Relaxed structures from a DFT study of the C11b WSi2(110) / 7.1 F atoms per nm² / C11b WSi2(110) junction

They can include metastable forms and reference structures, such as a clean host or a free molecule. Learned potentials proposed many of the starting structures, and made any amorphous part.

The stack (F5Si84W42), relaxed in r2SCAN under constraints:
131
Lattice="9.0292 0 0 4.4599 7.8509 0 0 0 37" pbc="T T F"
Si 1.114 0.648 6.5
Si 5.629 0.648 6.5
W 3.372 1.963 6.5
W 7.887 1.963 6.5
Si 5.631 3.277 6.5
Si 10.145 3.277 6.5
Si 3.344 4.574 6.5
Si 7.858 4.574 6.5
W 5.602 5.888 6.5
W 10.117 5.888 6.5
Si 7.861 7.203 6.5
Si 12.375 7.203 6.5
W 0 0 8.771
W 4.515 0 8.771
Si 2.258 1.314 8.771
Si 6.773 1.314 8.771
Si 4.486 2.611 8.771
Si 9.001 2.611 8.771
W 2.23 3.925 8.771
W 6.745 3.925 8.771
Si 4.488 5.24 8.771
Si 9.003 5.24 8.771
Si 6.716 6.536 8.771
Si 11.231 6.536 8.771
Si 1.119 0.648 11.047
W 3.378 1.961 11.022
W 7.884 1.966 11.021
Si 10.141 3.275 11.034
Si 3.354 4.58 11.043
W 5.61 5.881 11.021
W 10.118 5.89 11.03
Si 12.367 7.196 11.031
Si 5.635 0.65 11.061
Si 5.628 3.271 11.057
Si 7.864 4.576 11.053
Si 7.861 7.199 11.056
W 0.009 -0.001 13.229
W 4.522 0.004 13.316
Si 2.259 1.307 13.303
Si 4.504 2.613 13.335
Si 9.007 2.605 13.307
W 2.241 3.92 13.26
W 6.75 3.917 13.305
Si 4.475 5.245 13.326
Si 9.001 5.241 13.33
Si 6.72 6.53 13.336
Si 11.255 6.556 13.348
Si 6.777 1.298 13.361
Si 1.049 0.608 15.476
W 7.893 1.986 15.503
Si 10.168 3.29 15.512
W 5.63 5.863 15.516
W 10.089 5.884 15.511
W 3.359 1.959 15.568
Si 7.932 4.54 15.619
Si 3.294 4.62 15.59
Si 7.787 7.231 15.633
Si 5.724 0.611 15.704
Si 5.555 3.308 15.669
Si 12.407 7.168 15.964
F 12.32 7.317 17.602
Si 2.366 1.936 17.839
F 7.973 2.133 17.838
Si 4.832 2.285 17.839
F 10.192 3.146 17.821
W 6.806 3.883 17.837
Si 9.093 5.277 17.844
Si 6.743 6.354 17.836
W 8.956 7.726 17.841
F 1.096 0.813 17.856
F 3.424 4.741 18.07
Si 3.301 4.638 19.722
Si 5.733 0.619 19.94
Si 5.553 3.319 20.026
Si 7.786 7.241 20.048
W 3.364 1.954 20.11
Si 7.93 4.542 20.06
Si 12.421 7.176 20.124
Si 1.068 0.628 20.182
W 7.905 1.97 20.188
Si 10.188 3.308 20.197
W 5.635 5.879 20.175
W 10.094 5.899 20.163
Si 6.758 1.305 22.333
Si 4.489 2.619 22.331
Si 4.466 5.222 22.348
Si 6.719 6.531 22.348
W 4.515 0.001 22.375
Si 2.256 1.309 22.377
Si 9.003 2.606 22.381
W 2.224 3.914 22.441
W 6.744 3.914 22.37
Si 8.999 5.242 22.352
Si 11.243 6.534 22.35
W 13.482 7.844 22.44
Si 5.631 0.649 24.625
Si 5.624 3.27 24.623
Si 10.14 3.275 24.635
Si 3.35 4.577 24.648
Si 7.86 4.574 24.633
Si 7.858 7.198 24.622
Si 12.363 7.194 24.643
Si 1.12 0.649 24.653
W 3.375 1.958 24.66
W 7.881 1.962 24.661
W 5.603 5.88 24.656
W 10.11 5.889 24.66
Si 2.257 1.313 26.912
Si 6.771 1.313 26.912
Si 4.485 2.61 26.912
Si 8.999 2.61 26.912
W 6.743 3.924 26.912
W 11.258 3.924 26.912
Si 4.487 5.239 26.912
Si 9.001 5.239 26.912
Si 6.715 6.535 26.912
Si 11.229 6.535 26.912
W 8.973 7.85 26.912
W 13.488 7.85 26.912
Si 1.112 0.647 29.183
Si 5.627 0.647 29.183
W 3.371 1.962 29.183
W 7.885 1.962 29.183
Si 5.629 3.276 29.183
Si 10.144 3.276 29.183
Si 3.342 4.573 29.183
Si 7.857 4.573 29.183
W 5.601 5.887 29.183
W 10.115 5.887 29.183
Si 7.859 7.202 29.183
Si 12.374 7.202 29.183

The stack (F5Si84W42), relaxed in r2SCAN under constraints:
131
Lattice="9.0292 0 0 4.4599 7.8509 0 0 0 37" pbc="T T F"
Si 1.114 0.648 6.5
Si 5.629 0.648 6.5
W 3.372 1.963 6.5
W 7.887 1.963 6.5
Si 5.631 3.277 6.5
Si 10.145 3.277 6.5
Si 3.344 4.574 6.5
Si 7.858 4.574 6.5
W 5.602 5.888 6.5
W 10.117 5.888 6.5
Si 7.861 7.203 6.5
Si 12.375 7.203 6.5
W 0 0 8.771
W 4.515 0 8.771
Si 2.258 1.314 8.771
Si 6.773 1.314 8.771
Si 4.486 2.611 8.771
Si 9.001 2.611 8.771
W 2.23 3.925 8.771
W 6.745 3.925 8.771
Si 4.488 5.24 8.771
Si 9.003 5.24 8.771
Si 6.716 6.536 8.771
Si 11.231 6.536 8.771
Si 1.122 0.65 11.03
W 3.376 1.959 11.021
W 7.883 1.962 11.021
Si 10.141 3.276 11.048
Si 3.351 4.578 11.037
Si 7.861 4.574 11.049
W 5.605 5.881 11.026
W 10.111 5.89 11.02
Si 12.365 7.194 11.037
Si 5.633 0.65 11.056
Si 5.626 3.271 11.061
Si 7.859 7.199 11.059
W 2.225 3.913 13.241
W 4.456 7.843 13.24
W 4.516 0.004 13.3
Si 2.258 1.31 13.306
Si 9.006 2.608 13.309
W 6.744 3.914 13.313
Si 4.468 5.222 13.34
Si 8.999 5.239 13.324
Si 6.72 6.53 13.333
Si 11.248 6.534 13.321
Si 6.762 1.305 13.35
Si 4.49 2.619 13.35
Si 1.07 0.626 15.492
W 7.905 1.97 15.499
Si 10.202 3.296 15.516
W 5.637 5.882 15.516
W 10.099 5.894 15.488
W 3.365 1.946 15.567
Si 7.937 4.545 15.635
Si 7.813 7.211 15.616
Si 12.417 7.172 15.555
Si 5.732 0.606 15.73
Si 5.545 3.325 15.657
Si 3.291 4.638 15.987
F 3.439 4.73 17.632
F 1.017 0.961 17.84
Si 2.553 1.608 17.847
Si 4.88 2.27 17.849
Si 9.191 5.14 17.842
W 8.939 7.712 17.849
F 7.958 2.151 17.854
F 9.993 3.565 17.905
W 6.786 3.894 17.851
Si 6.757 6.361 17.852
F 12.31 7.318 18.094
Si 12.395 7.166 19.732
Si 5.722 0.605 20.001
Si 5.547 3.316 20.024
W 3.356 1.955 20.127
Si 10.178 3.286 20.123
Si 7.939 4.548 20.063
Si 3.289 4.621 20.099
Si 7.81 7.204 20.079
Si 1.047 0.608 20.22
W 7.89 1.988 20.187
W 5.63 5.868 20.171
W 10.093 5.89 20.218
Si 6.78 1.297 22.333
W 4.521 0.007 22.385
Si 2.259 1.308 22.386
Si 4.505 2.612 22.36
Si 9.011 2.606 22.374
W 2.243 3.917 22.432
W 6.75 3.915 22.387
Si 4.477 5.243 22.362
Si 9.002 5.235 22.37
Si 6.72 6.528 22.359
Si 11.259 6.556 22.359
W 4.472 7.848 22.466
Si 1.123 0.645 24.646
Si 5.639 0.647 24.633
Si 5.632 3.267 24.635
Si 3.356 4.575 24.646
Si 7.867 4.57 24.64
Si 7.864 7.195 24.638
W 3.381 1.957 24.671
W 7.888 1.962 24.672
Si 10.144 3.27 24.656
W 5.613 5.876 24.672
W 10.12 5.886 24.666
Si 12.371 7.191 24.664
Si 2.263 1.306 26.921
Si 6.778 1.306 26.921
Si 4.491 2.603 26.921
Si 9.006 2.603 26.921
W 2.235 3.917 26.921
W 6.749 3.917 26.921
Si 4.493 5.232 26.921
Si 9.008 5.232 26.921
Si 6.721 6.528 26.921
Si 11.236 6.528 26.921
W 4.465 7.843 26.921
W 8.979 7.843 26.921
Si 1.119 0.64 29.192
Si 5.633 0.64 29.192
W 3.377 1.955 29.192
W 7.892 1.955 29.192
Si 5.635 3.269 29.192
Si 10.15 3.269 29.192
Si 3.349 4.566 29.192
Si 7.863 4.566 29.192
W 5.607 5.88 29.192
W 10.122 5.88 29.192
Si 7.865 7.194 29.192
Si 12.38 7.194 29.192

The stack (F5Si84W42), relaxed in r2SCAN under constraints:
131
Lattice="9.0292 0 0 4.4599 7.8509 0 0 0 37" pbc="T T F"
Si 1.114 0.648 6.5
Si 5.629 0.648 6.5
W 3.372 1.963 6.5
W 7.887 1.963 6.5
Si 5.631 3.277 6.5
Si 10.145 3.277 6.5
Si 3.344 4.574 6.5
Si 7.858 4.574 6.5
W 5.602 5.888 6.5
W 10.117 5.888 6.5
Si 7.861 7.203 6.5
Si 12.375 7.203 6.5
W 0 0 8.771
W 4.515 0 8.771
Si 2.258 1.314 8.771
Si 6.773 1.314 8.771
Si 4.486 2.611 8.771
Si 9.001 2.611 8.771
W 2.23 3.925 8.771
W 6.745 3.925 8.771
Si 4.488 5.24 8.771
Si 9.003 5.24 8.771
Si 6.716 6.536 8.771
Si 11.231 6.536 8.771
Si 1.116 0.65 11.045
W 3.376 1.961 11.019
W 7.88 1.967 11.016
Si 10.142 3.279 11.046
Si 3.351 4.583 11.04
Si 7.862 4.577 11.049
W 5.604 5.88 11.023
W 10.114 5.895 11.026
Si 12.363 7.196 11.037
Si 5.634 0.652 11.061
Si 5.623 3.272 11.061
Si 7.857 7.201 11.054
W 0.002 0.002 13.229
W 11.254 3.92 13.244
W 4.517 0.006 13.305
Si 2.256 1.312 13.298
Si 4.489 2.625 13.343
Si 9.004 2.608 13.299
W 6.744 3.917 13.302
Si 4.457 5.241 13.35
Si 8.997 5.246 13.321
Si 6.716 6.532 13.328
Si 6.771 1.299 13.353
Si 11.258 6.545 13.361
Si 1.053 0.616 15.467
W 7.893 1.994 15.496
Si 10.185 3.306 15.48
W 5.638 5.87 15.503
W 10.082 5.894 15.51
W 3.36 1.946 15.566
Si 5.545 3.318 15.643
Si 7.929 4.544 15.605
Si 7.778 7.238 15.619
Si 5.72 0.617 15.685
Si 12.408 7.187 15.939
Si 3.3 4.642 15.963
F 3.416 4.705 17.631
F 12.324 7.344 17.588
Si 2.377 1.918 17.833
F 7.983 2.126 17.811
Si 4.843 2.27 17.819
W 6.812 3.871 17.825
Si 9.098 5.265 17.823
Si 6.747 6.342 17.827
W 8.961 7.714 17.828
F 1.103 0.797 17.868
F 10.2 3.129 17.89
Si 5.75 0.587 19.921
Si 5.58 3.28 19.999
Si 7.947 4.515 20.043
Si 7.812 7.199 20.031
W 3.381 1.931 20.106
Si 3.311 4.565 20.067
Si 12.438 7.158 20.079
Si 1.086 0.594 20.166
W 7.92 1.94 20.176
Si 10.187 3.263 20.151
W 5.637 5.844 20.154
W 10.124 5.856 20.151
Si 6.783 1.271 22.319
Si 4.521 2.575 22.334
Si 9.023 5.205 22.334
Si 6.738 6.495 22.331
Si 11.264 6.513 22.346
Si 2.277 1.272 22.366
Si 9.025 2.572 22.365
W 2.256 3.883 22.415
W 6.767 3.882 22.358
Si 4.497 5.194 22.358
W 4.475 7.809 22.427
W 8.997 7.817 22.355
Si 1.143 0.611 24.639
Si 5.653 0.611 24.614
W 3.397 1.922 24.646
W 7.905 1.925 24.645
Si 5.649 3.234 24.617
Si 10.161 3.236 24.637
Si 3.372 4.539 24.633
Si 7.883 4.537 24.619
W 5.629 5.845 24.646
W 10.134 5.85 24.645
Si 7.882 7.161 24.61
Si 12.387 7.158 24.637
Si 2.281 1.273 26.9
Si 6.796 1.273 26.9
Si 4.509 2.57 26.9
Si 9.024 2.57 26.9
W 2.253 3.884 26.9
W 6.767 3.884 26.9
Si 4.511 5.199 26.9
Si 9.026 5.199 26.9
Si 6.739 6.495 26.9
Si 11.254 6.495 26.9
W 4.483 7.81 26.9
W 8.997 7.81 26.9
Si 1.137 0.607 29.171
Si 5.651 0.607 29.171
W 3.395 1.922 29.171
W 7.91 1.922 29.171
Si 5.653 3.236 29.171
Si 10.168 3.236 29.171
Si 3.367 4.533 29.171
Si 7.881 4.533 29.171
W 5.625 5.847 29.171
W 10.14 5.847 29.171
Si 7.883 7.161 29.171
Si 12.398 7.161 29.171

The stack (F5Si84W42), relaxed in r2SCAN under constraints:
131
Lattice="9.0292 0 0 4.4599 7.8509 0 0 0 37" pbc="T T F"
Si 1.114 0.648 6.5
Si 5.629 0.648 6.5
W 3.372 1.963 6.5
W 7.887 1.963 6.5
Si 5.631 3.277 6.5
Si 10.145 3.277 6.5
Si 3.344 4.574 6.5
Si 7.858 4.574 6.5
W 5.602 5.888 6.5
W 10.117 5.888 6.5
Si 7.861 7.203 6.5
Si 12.375 7.203 6.5
W 0 0 8.771
W 4.515 0 8.771
Si 2.258 1.314 8.771
Si 6.773 1.314 8.771
Si 4.486 2.611 8.771
Si 9.001 2.611 8.771
W 2.23 3.925 8.771
W 6.745 3.925 8.771
Si 4.488 5.24 8.771
Si 9.003 5.24 8.771
Si 6.716 6.536 8.771
Si 11.231 6.536 8.771
Si 1.123 0.651 11.032
W 3.375 1.962 11.024
W 7.883 1.964 11.028
Si 10.14 3.276 11.037
Si 3.349 4.576 11.038
Si 7.858 4.573 11.049
W 5.606 5.883 11.028
W 10.112 5.889 11.02
Si 12.367 7.198 11.027
Si 5.631 0.65 11.058
Si 5.627 3.272 11.05
Si 7.859 7.2 11.058
W 0 -0.001 13.243
W 4.513 0.011 13.313
Si 2.258 1.307 13.313
Si 6.765 1.312 13.347
Si 4.498 2.61 13.343
Si 9.005 2.609 13.311
W 2.24 3.914 13.263
W 6.749 3.913 13.318
Si 4.484 5.229 13.309
Si 8.994 5.237 13.306
Si 6.72 6.531 13.346
Si 11.251 6.548 13.301
Si 1.075 0.602 15.503
W 7.903 1.967 15.506
Si 10.17 3.284 15.542
W 5.621 5.866 15.516
W 10.142 5.876 15.457
W 3.365 1.937 15.591
Si 3.317 4.585 15.606
Si 7.906 4.578 15.61
Si 12.432 7.179 15.579
Si 5.705 0.599 15.683
Si 5.563 3.298 15.693
Si 7.849 7.15 15.664
F 3.111 4.76 17.818
F 1.046 0.874 17.856
Si 2.579 1.502 17.877
F 7.998 2.026 17.884
Si 4.823 2.257 17.882
W 6.859 3.684 17.882
F 9.858 3.653 17.872
Si 10.481 5.265 17.87
Si 6.836 6.194 17.882
W 9.016 7.62 17.876
F 12.317 7.335 18.145
Si 12.428 7.183 19.797
Si 5.712 0.608 20.101
Si 5.558 3.314 20.063
Si 7.847 7.168 20.096
W 3.365 1.95 20.156
W 7.894 2.008 20.225
Si 10.178 3.298 20.196
Si 3.334 4.623 20.192
Si 7.912 4.598 20.154
W 5.635 5.872 20.241
Si 1.061 0.602 20.263
W 10.14 5.887 20.284
W 4.519 0.034 22.433
Si 2.26 1.328 22.435
Si 6.78 1.33 22.389
Si 4.503 2.633 22.411
Si 9.008 2.63 22.431
W 6.755 3.935 22.438
Si 4.485 5.268 22.433
Si 8.997 5.26 22.442
Si 6.723 6.552 22.408
Si 11.261 6.58 22.423
W 9.041 0.029 22.511
W 2.245 3.939 22.478
Si 1.119 0.673 24.697
Si 5.634 0.675 24.684
W 3.376 1.987 24.723
W 7.883 1.991 24.722
Si 5.628 3.295 24.695
Si 10.14 3.3 24.71
Si 3.351 4.601 24.703
Si 7.861 4.598 24.696
W 5.608 5.905 24.721
W 10.118 5.915 24.721
Si 7.86 7.224 24.692
Si 12.368 7.223 24.72
W 4.514 0.024 26.974
W 9.028 0.024 26.974
Si 2.258 1.339 26.974
Si 6.772 1.339 26.974
Si 4.485 2.635 26.974
Si 9 2.635 26.974
W 6.744 3.95 26.974
W 11.258 3.95 26.974
Si 4.488 5.264 26.974
Si 9.002 5.264 26.974
Si 6.715 6.561 26.974
Si 11.23 6.561 26.974
Si 1.113 0.672 29.245
Si 5.628 0.672 29.245
W 3.372 1.987 29.245
W 7.886 1.987 29.245
Si 5.63 3.301 29.245
Si 10.144 3.301 29.245
Si 3.343 4.598 29.245
Si 7.858 4.598 29.245
W 5.601 5.912 29.245
W 10.116 5.912 29.245
Si 7.86 7.227 29.245
Si 12.374 7.227 29.245

The stack (F5Si84W42), relaxed in r2SCAN under constraints:
131
Lattice="9.0292 0 0 4.4599 7.8509 0 0 0 37" pbc="T T F"
Si 1.114 0.648 6.5
Si 5.629 0.648 6.5
W 3.372 1.963 6.5
W 7.887 1.963 6.5
Si 5.631 3.277 6.5
Si 10.145 3.277 6.5
Si 3.344 4.574 6.5
Si 7.858 4.574 6.5
W 5.602 5.888 6.5
W 10.117 5.888 6.5
Si 7.861 7.203 6.5
Si 12.375 7.203 6.5
W 0 0 8.771
W 4.515 0 8.771
Si 2.258 1.314 8.771
Si 6.773 1.314 8.771
Si 4.486 2.611 8.771
Si 9.001 2.611 8.771
W 2.23 3.925 8.771
W 6.745 3.925 8.771
Si 4.488 5.24 8.771
Si 9.003 5.24 8.771
Si 6.716 6.536 8.771
Si 11.231 6.536 8.771
Si 1.115 0.648 11.031
Si 5.629 0.65 11.039
W 3.373 1.962 11.038
W 7.887 1.964 11.04
Si 5.629 3.276 11.036
Si 10.142 3.277 11.031
Si 3.345 4.575 11.032
Si 7.861 4.578 11.034
W 5.603 5.888 11.036
W 10.117 5.892 11.042
Si 7.86 7.204 11.043
Si 12.37 7.202 11.035
W 4.518 0.002 13.331
Si 2.238 1.309 13.31
Si 6.772 1.308 13.328
Si 4.488 2.613 13.306
Si 9.012 2.619 13.309
W 6.749 3.931 13.304
W 11.257 3.929 13.302
Si 4.469 5.233 13.308
Si 9.004 5.239 13.326
Si 6.719 6.543 13.315
Si 11.233 6.542 13.327
W 4.457 7.845 13.299
Si 1.156 0.557 15.543
W 3.348 1.936 15.506
W 7.936 2.003 15.543
Si 5.634 3.272 15.524
W 5.572 5.858 15.504
Si 10.116 3.35 15.583
Si 3.402 4.47 15.553
Si 7.826 4.659 15.62
W 10.121 5.934 15.603
Si 7.85 7.21 15.579
Si 12.332 7.283 15.574
Si 5.614 0.756 15.676
F 3.312 1.96 17.595
F 5.515 5.877 17.587
Si 7.899 3.442 17.696
W 3.412 5.89 17.739
Si 8.028 0.589 17.762
W 1.218 1.939 17.778
Si 10.281 4.524 17.783
Si 10.048 7.271 17.756
F 6.294 3.021 18.017
F 2.101 0.059 18.093
F 4.223 4.024 18.154
W 8.825 4.066 19.95
Si 8.77 6.705 19.89
W 6.608 0.165 19.991
Si 8.841 1.453 19.973
Si 11.083 5.389 20.013
Si 4.379 1.492 20.131
Si 2.126 2.799 20.088
Si 6.52 2.775 20.095
Si 6.593 5.403 20.127
Si 4.355 6.726 20.081
W 2.109 0.182 20.166
W 4.323 4.112 20.216
Si 3.242 0.812 22.343
Si 7.733 0.819 22.314
W 9.982 2.139 22.304
Si 7.732 3.441 22.321
Si 9.954 4.746 22.31
W 7.719 6.04 22.349
W 12.209 6.068 22.305
Si 5.449 7.372 22.337
Si 9.953 7.363 22.281
W 5.488 2.117 22.384
Si 3.213 3.438 22.36
Si 5.47 4.749 22.361
W 2.102 0.168 24.607
W 6.624 0.158 24.599
Si 4.361 1.476 24.617
Si 8.874 1.475 24.601
Si 2.073 2.776 24.602
Si 6.6 2.779 24.616
W 4.331 4.096 24.612
W 8.855 4.087 24.602
Si 6.596 5.407 24.605
Si 11.102 5.403 24.6
Si 4.305 6.703 24.603
Si 8.83 6.705 24.605
Si 3.22 0.813 26.872
Si 7.734 0.813 26.872
W 5.478 2.127 26.872
W 9.993 2.127 26.872
Si 3.222 3.442 26.872
Si 7.736 3.442 26.872
Si 5.45 4.738 26.872
Si 9.964 4.738 26.872
W 7.708 6.053 26.872
W 12.222 6.053 26.872
Si 5.452 7.367 26.872
Si 9.966 7.367 26.872
W 2.106 0.164 29.143
W 6.62 0.164 29.143
Si 4.364 1.479 29.143
Si 8.879 1.479 29.143
Si 2.077 2.775 29.143
Si 6.592 2.775 29.143
W 4.336 4.09 29.143
W 8.85 4.09 29.143
Si 6.594 5.404 29.143
Si 11.109 5.404 29.143
Si 4.307 6.701 29.143
Si 8.822 6.701 29.143

The stack (F5Si84W42), relaxed in r2SCAN under constraints:
131
Lattice="9.0292 0 0 4.4599 7.8509 0 0 0 37" pbc="T T F"
Si 1.114 0.648 6.5
Si 5.629 0.648 6.5
W 3.372 1.963 6.5
W 7.887 1.963 6.5
Si 5.631 3.277 6.5
Si 10.145 3.277 6.5
Si 3.344 4.574 6.5
Si 7.858 4.574 6.5
W 5.602 5.888 6.5
W 10.117 5.888 6.5
Si 7.861 7.203 6.5
Si 12.375 7.203 6.5
W 0 0 8.771
W 4.515 0 8.771
Si 2.258 1.314 8.771
Si 6.773 1.314 8.771
Si 4.486 2.611 8.771
Si 9.001 2.611 8.771
W 2.23 3.925 8.771
W 6.745 3.925 8.771
Si 4.488 5.24 8.771
Si 9.003 5.24 8.771
Si 6.716 6.536 8.771
Si 11.231 6.536 8.771
Si 1.11 0.649 11.031
Si 5.635 0.652 11.022
W 3.37 1.965 11.033
W 7.884 1.973 11.046
Si 5.633 3.282 11.042
Si 10.144 3.275 11.046
Si 3.345 4.573 11.047
Si 7.858 4.568 11.039
W 5.604 5.877 11.043
W 10.119 5.883 11.035
Si 7.853 7.197 11.022
Si 12.378 7.201 11.036
W 0.004 0.005 13.291
Si 2.238 1.305 13.296
Si 6.787 1.308 13.319
Si 4.483 2.608 13.278
W 2.231 3.917 13.339
Si 9.009 5.242 13.282
Si 6.699 6.535 13.3
Si 11.244 6.54 13.303
W 8.982 7.85 13.26
Si 9.014 2.604 13.353
W 6.744 3.925 13.378
Si 4.47 5.248 13.364
Si 7.85 7.214 15.435
Si 5.606 0.664 15.51
W 3.354 1.926 15.462
Si 5.461 3.255 15.536
W 10.143 5.935 15.526
Si 1.152 0.596 15.597
W 7.878 1.967 15.571
Si 7.989 4.652 15.561
W 5.605 5.909 15.559
Si 12.363 7.224 15.573
Si 10.063 3.338 15.656
Si 3.381 4.511 15.664
F 6.282 2.873 16.977
F 7.14 4.953 17.011
F 3.287 1.826 17.539
Si 10.035 7.327 17.691
Si 7.977 0.639 17.766
W 1.15 1.945 17.78
Si 10.199 4.475 17.847
W 3.348 5.89 17.801
F 8.373 7.193 17.799
Si 5.557 7.231 17.852
F 4.504 4.129 18.11
W 6.589 0.083 19.907
Si 8.864 1.451 19.971
Si 2.167 2.696 19.995
Si 11.111 5.289 20.007
Si 4.369 1.427 20.082
Si 6.591 2.711 20.084
W 8.878 4.022 20.088
Si 6.665 5.322 20.064
Si 4.385 6.628 20.059
Si 8.774 6.61 20.133
W 2.097 0.076 20.16
W 4.381 4.035 20.174
Si 3.247 0.742 22.338
Si 7.747 0.732 22.308
W 10 2.049 22.305
Si 3.229 3.356 22.328
Si 7.742 3.358 22.323
Si 5.486 4.664 22.337
Si 9.978 4.652 22.289
W 12.231 5.986 22.308
Si 5.47 7.283 22.315
Si 9.98 7.283 22.32
W 5.503 2.027 22.351
W 7.728 5.965 22.388
W 2.118 0.086 24.607
W 6.641 0.079 24.6
Si 4.375 1.394 24.608
Si 8.893 1.393 24.586
Si 2.092 2.693 24.592
Si 6.615 2.696 24.604
W 4.349 4.008 24.604
W 8.872 4.002 24.603
Si 6.607 5.318 24.615
Si 11.121 5.317 24.592
Si 4.325 6.62 24.591
Si 8.847 6.622 24.603
Si 3.237 0.729 26.867
Si 7.751 0.729 26.867
W 5.495 2.043 26.867
W 10.01 2.043 26.867
Si 3.239 3.358 26.867
Si 7.753 3.358 26.867
Si 5.466 4.654 26.867
Si 9.981 4.654 26.867
W 7.725 5.969 26.867
W 12.239 5.969 26.867
Si 5.469 7.283 26.867
Si 9.983 7.283 26.867
W 2.123 0.081 29.138
W 6.637 0.081 29.138
Si 4.381 1.395 29.138
Si 8.896 1.395 29.138
Si 2.094 2.692 29.138
Si 6.609 2.692 29.138
W 4.353 4.006 29.138
W 8.867 4.006 29.138
Si 6.611 5.321 29.138
Si 11.126 5.321 29.138
Si 4.324 6.617 29.138
Si 8.839 6.617 29.138

The stack (F5Si84W42), relaxed in r2SCAN under constraints:
131
Lattice="9.0292 0 0 4.4599 7.8509 0 0 0 37" pbc="T T F"
Si 1.114 0.648 6.5
Si 5.629 0.648 6.5
W 3.372 1.963 6.5
W 7.887 1.963 6.5
Si 5.631 3.277 6.5
Si 10.145 3.277 6.5
Si 3.344 4.574 6.5
Si 7.858 4.574 6.5
W 5.602 5.888 6.5
W 10.117 5.888 6.5
Si 7.861 7.203 6.5
Si 12.375 7.203 6.5
W 0 0 8.771
W 4.515 0 8.771
Si 2.258 1.314 8.771
Si 6.773 1.314 8.771
Si 4.486 2.611 8.771
Si 9.001 2.611 8.771
W 2.23 3.925 8.771
W 6.745 3.925 8.771
Si 4.488 5.24 8.771
Si 9.003 5.24 8.771
Si 6.716 6.536 8.771
Si 11.231 6.536 8.771
Si 1.117 0.65 11.039
Si 5.631 0.652 11.036
W 3.367 1.964 11.023
W 7.892 1.957 11.023
Si 7.868 4.577 11.036
W 5.598 5.894 11.023
W 10.118 5.882 11.034
Si 7.855 7.198 11.044
Si 12.373 7.2 11.046
Si 5.626 3.276 11.051
Si 10.142 3.274 11.051
Si 3.346 4.573 11.051
W 6.728 3.921 13.233
W 0.007 0.001 13.294
W 4.519 0.003 13.28
Si 2.247 1.309 13.321
Si 6.78 1.315 13.308
Si 4.498 2.623 13.317
Si 9.002 2.625 13.328
W 2.231 3.916 13.33
Si 4.475 5.239 13.334
Si 6.718 6.511 13.312
Si 11.23 6.537 13.322
Si 8.977 5.224 13.354
W 3.37 1.921 15.495
W 7.891 2.001 15.503
W 5.588 5.885 15.521
W 10.154 5.952 15.539
Si 7.858 7.106 15.475
Si 1.207 0.562 15.598
Si 5.617 0.771 15.57
Si 5.702 3.314 15.566
Si 9.977 3.394 15.601
Si 3.431 4.474 15.612
Si 12.337 7.269 15.559
Si 7.744 4.591 16.085
F 3.305 1.787 17.564
Si 7.945 0.722 17.712
W 1.153 1.937 17.742
Si 10.088 7.356 17.686
Si 10.39 4.403 17.781
F 7.783 4.684 17.785
W 12.368 5.926 17.777
Si 5.597 7.164 17.819
F 8.46 7.082 17.951
F 4.403 4.135 18.127
F 6.354 2.8 18.274
W 6.558 0.089 19.944
Si 8.776 1.506 19.927
Si 6.496 2.761 19.907
Si 2.096 2.731 19.984
W 8.782 4.089 19.991
Si 11.003 5.371 19.975
Si 4.304 6.711 20.032
Si 4.295 1.454 20.096
Si 8.698 6.694 20.108
W 2.019 0.135 20.169
W 4.264 4.128 20.181
Si 6.527 5.407 20.16
Si 3.164 0.808 22.332
Si 7.663 0.802 22.274
W 5.42 2.096 22.339
W 9.908 2.133 22.281
Si 3.142 3.419 22.316
Si 7.667 3.423 22.268
Si 5.393 4.723 22.342
Si 9.892 4.726 22.262
W 12.141 6.045 22.309
Si 9.898 7.35 22.307
Si 5.375 7.355 22.313
W 7.646 6.027 22.383
W 6.558 0.147 24.591
W 2.032 0.155 24.594
Si 4.297 1.466 24.578
Si 8.806 1.462 24.564
Si 2.006 2.761 24.576
Si 6.533 2.762 24.583
W 4.265 4.074 24.6
W 8.784 4.068 24.585
Si 6.522 5.386 24.599
Si 11.034 5.382 24.572
Si 4.238 6.688 24.573
Si 8.764 6.689 24.594
Si 3.151 0.797 26.851
Si 7.666 0.797 26.851
W 5.41 2.112 26.851
W 9.924 2.112 26.851
Si 3.153 3.426 26.851
Si 7.668 3.426 26.851
Si 5.381 4.723 26.851
Si 9.896 4.723 26.851
W 7.639 6.037 26.851
W 12.154 6.037 26.851
Si 5.383 7.352 26.851
Si 9.898 7.352 26.851
W 2.037 0.149 29.122
W 6.552 0.149 29.122
Si 4.296 1.464 29.122
Si 8.81 1.464 29.122
Si 2.009 2.76 29.122
Si 6.523 2.76 29.122
W 4.267 4.075 29.122
W 8.782 4.075 29.122
Si 6.526 5.389 29.122
Si 11.04 5.389 29.122
Si 4.239 6.686 29.122
Si 8.753 6.686 29.122
